Relaxed structures from a DFT study of the etch step SOCl2(g) → Cl (on 1 Si) + SOCl (on 1 N and 1 Si) (SOCl2 breaking its S-Cl bond) on bare β-Si3N4(0001)

They can include metastable forms, forms that only their symmetry keeps from distorting, and reference structures, such as a clean host or a free molecule. Many lattices were held, and may come from another functional. Learned potentials proposed many of the starting structures, and made any amorphous part.

A slab (2 Cl, 18 H, 60 N, 1 O, 1 S and 45 Si atoms), relaxed in r2SCAN+rVV10 with the first 60 atoms held:
127
Lattice="13.1581 0 0 -6.5791 11.3953 0 0 0 25" pbc="T T F"
H 10.907 0.976 6
H 6.859 1.361 6
H 1.971 1.461 6
H 4.328 4.775 6
H 0.28 5.159 6
H 8.55 5.26 6
H -2.251 8.573 6
H 6.859 8.958 6
H 1.971 9.058 6
H 4.546 1.866 6.36
H -0.657 2.727 6.36
H 9.269 3.005 6.359
H -2.033 5.664 6.36
H 5.922 6.525 6.36
H 2.689 6.803 6.359
H 4.546 9.463 6.36
H -0.657 10.323 6.36
H -3.89 10.602 6.359
N 8.772 0 7.197
Si 10.487 0.212 7.197
Si 7.731 1.379 7.197
Si 1.52 2.207 7.197
N -0.203 2.392 7.197
N 4.609 2.426 7.197
N 8.752 2.779 7.197
N 2.193 3.798 7.197
Si 3.908 4.011 7.197
Si 1.152 5.177 7.197
Si 8.099 6.006 7.197
N -1.97 6.225 7.197
N 6.376 6.191 7.197
N 2.173 6.577 7.197
N -4.386 7.597 7.197
Si -2.672 7.809 7.197
Si 7.731 8.975 7.197
Si 1.52 9.804 7.197
N -0.203 9.989 7.197
N 4.609 10.023 7.197
N -4.406 10.375 7.197
N 4.386 0 8.649
N 10.985 1.02 8.649
N 1.97 1.372 8.649
N 6.783 1.406 8.649
Si 5.059 1.591 8.649
Si -1.152 2.42 8.649
Si 9.251 3.586 8.649
N -2.193 3.799 8.649
N 4.406 4.818 8.649
N 0.203 5.205 8.649
N 8.549 5.171 8.649
Si -1.52 5.389 8.649
Si 5.427 6.218 8.649
Si 2.672 7.384 8.649
N 4.386 7.597 8.649
N -2.173 8.617 8.649
N 1.97 8.969 8.649
N 6.782 9.003 8.649
Si 5.059 9.188 8.649
Si -1.152 10.017 8.649
Si -3.908 11.183 8.649
N 8.767 0.005 10.103
Si 10.495 0.174 10.08
Si 7.748 1.405 10.07
Si 1.517 2.197 10.114
N -0.217 2.359 10.14
N 4.64 2.418 10.103
N 8.749 2.823 10.116
N 2.199 3.792 10.114
Si 3.923 3.989 10.065
Si 1.172 5.194 10.067
Si 8.07 6.012 10.069
N -1.932 6.203 10.119
N 6.351 6.166 10.107
N 2.147 6.621 10.113
N -4.387 7.601 10.12
Si -2.657 7.782 10.073
Si 7.735 9.003 10.077
Si 1.486 9.811 10.067
N -0.237 9.954 10.11
N 4.651 10.016 10.101
N -4.425 10.417 10.106
N 10.893 1.026 11.53
N 6.802 1.33 11.528
N 4.319 4.868 11.512
N 0.229 5.083 11.542
N 8.621 5.242 11.534
N -2.253 8.617 11.543
N 6.791 8.916 11.54
N 2.014 9.053 11.533
N 4.387 0.003 11.586
N 1.992 1.412 11.597
Si 5.077 1.586 11.618
Si -1.216 2.365 11.564
Si 9.232 3.607 11.647
Si -1.492 5.382 11.644
Si 5.402 6.237 11.619
Si 2.663 7.437 11.631
N 4.376 7.616 11.587
Si 5.046 9.211 11.648
Si -1.172 10 11.637
Si -3.9 11.178 11.626
N -2.174 3.776 11.675
Si 1.396 5.294 12.75
Si 7.923 1.474 12.791
Si 3.88 3.833 12.765
Si 7.904 6.13 12.79
Si -2.712 7.567 12.793
Si 7.938 9.019 12.779
Si 1.328 9.986 12.774
Si 10.479 0.107 12.95
N 4.642 2.446 12.993
N 8.67 2.869 13.037
N -1.918 6.196 13.049
N 6.323 6.168 13.026
N 2.157 6.667 13.035
N -0.252 9.958 13.037
N 4.626 10.061 13.005
N -4.35 10.337 13.004
N -0.166 2.12 13.116
Si 1.639 2.185 13.082
N 8.735 0.024 13.235
N 2.193 3.849 13.184
N 8.768 7.562 13.259
O 10.867 1.321 14.156
S -0.88 1.768 14.537
Cl 2.327 1.441 14.824
Cl 6.307 11.331 15.393

A slab (2 Cl, 18 H, 60 N, 1 O, 1 S and 45 Si atoms), relaxed in r2SCAN+rVV10 with the first 60 atoms held:
127
Lattice="13.1581 0 0 -6.5791 11.3953 0 0 0 25" pbc="T T F"
H 10.907 0.976 6
H 6.859 1.361 6
H 1.971 1.461 6
H 4.328 4.775 6
H 0.28 5.159 6
H 8.55 5.26 6
H -2.251 8.573 6
H 6.859 8.958 6
H 1.971 9.058 6
H 4.546 1.866 6.36
H -0.657 2.727 6.36
H 9.269 3.005 6.359
H -2.033 5.664 6.36
H 5.922 6.525 6.36
H 2.689 6.803 6.359
H 4.546 9.463 6.36
H -0.657 10.323 6.36
H -3.89 10.602 6.359
N 8.772 0 7.197
Si 10.487 0.212 7.197
Si 7.731 1.379 7.197
Si 1.52 2.207 7.197
N -0.203 2.392 7.197
N 4.609 2.426 7.197
N 8.752 2.779 7.197
N 2.193 3.798 7.197
Si 3.908 4.011 7.197
Si 1.152 5.177 7.197
Si 8.099 6.006 7.197
N -1.97 6.225 7.197
N 6.376 6.191 7.197
N 2.173 6.577 7.197
N -4.386 7.597 7.197
Si -2.672 7.809 7.197
Si 7.731 8.975 7.197
Si 1.52 9.804 7.197
N -0.203 9.989 7.197
N 4.609 10.023 7.197
N -4.406 10.375 7.197
N 4.386 0 8.649
N 10.985 1.02 8.649
N 1.97 1.372 8.649
N 6.783 1.406 8.649
Si 5.059 1.591 8.649
Si -1.152 2.42 8.649
Si 9.251 3.586 8.649
N -2.193 3.799 8.649
N 4.406 4.818 8.649
N 0.203 5.205 8.649
N 8.549 5.171 8.649
Si -1.52 5.389 8.649
Si 5.427 6.218 8.649
Si 2.672 7.384 8.649
N 4.386 7.597 8.649
N -2.173 8.617 8.649
N 1.97 8.969 8.649
N 6.782 9.003 8.649
Si 5.059 9.188 8.649
Si -1.152 10.017 8.649
Si -3.908 11.183 8.649
N 8.738 -0.001 10.107
Si 10.456 0.198 10.059
Si 7.732 1.414 10.071
Si 1.539 2.195 10.108
N -0.205 2.346 10.113
N 4.636 2.43 10.096
N 8.741 2.819 10.108
N 2.203 3.8 10.103
Si 3.923 4.003 10.072
Si 1.18 5.197 10.063
Si 8.058 5.98 10.088
N -1.937 6.201 10.112
N 6.33 6.164 10.127
N 2.168 6.629 10.124
N 8.755 7.565 10.117
Si -2.681 7.772 10.062
Si 7.74 8.984 10.116
Si 1.478 9.802 10.071
N -0.237 9.937 10.116
N 4.646 10.042 10.118
N -4.418 10.39 10.086
N 10.757 1.143 11.45
N 2.094 1.41 11.542
N 6.747 1.354 11.514
Si -1.194 2.357 11.534
N 4.282 4.888 11.541
N 0.231 5.078 11.518
N -2.279 8.612 11.517
Si 5.009 1.576 11.607
Si 9.287 3.561 11.633
N 8.614 5.173 11.557
Si -1.479 5.393 11.637
N 6.828 8.926 11.593
N 2.036 9.059 11.561
Si 5.157 9.268 11.614
Si -1.207 9.973 11.622
Si -3.909 11.136 11.61
N -2.198 11.373 11.572
N -2.136 3.78 11.677
Si 5.41 6.245 11.668
Si 2.675 7.425 11.656
N 4.396 7.7 11.713
Si 7.8 1.43 12.807
Si 3.801 3.803 12.762
Si 1.365 5.245 12.756
Si 7.939 6.142 12.793
Si -2.706 7.553 12.77
Si 1.24 9.913 12.782
Si 10.232 0.424 12.922
N -0.176 1.731 12.899
N 4.892 10.537 12.898
N 4.601 2.432 12.994
N 8.859 2.628 12.996
N 6.358 6.095 13.029
N -1.854 6.219 13.037
N 2.153 6.613 13.03
N -4.467 10.398 12.975
Si 1.582 2.049 13.052
Si 7.812 9.034 13.072
N -0.33 9.893 13.052
N 2.103 3.763 13.17
N -4.346 7.548 13.212
N 2.035 11.357 13.254
S 12.473 0.333 13.722
O 11.077 1.011 14.241
Cl 6.682 8.858 14.785
Cl 2.091 1.355 14.882
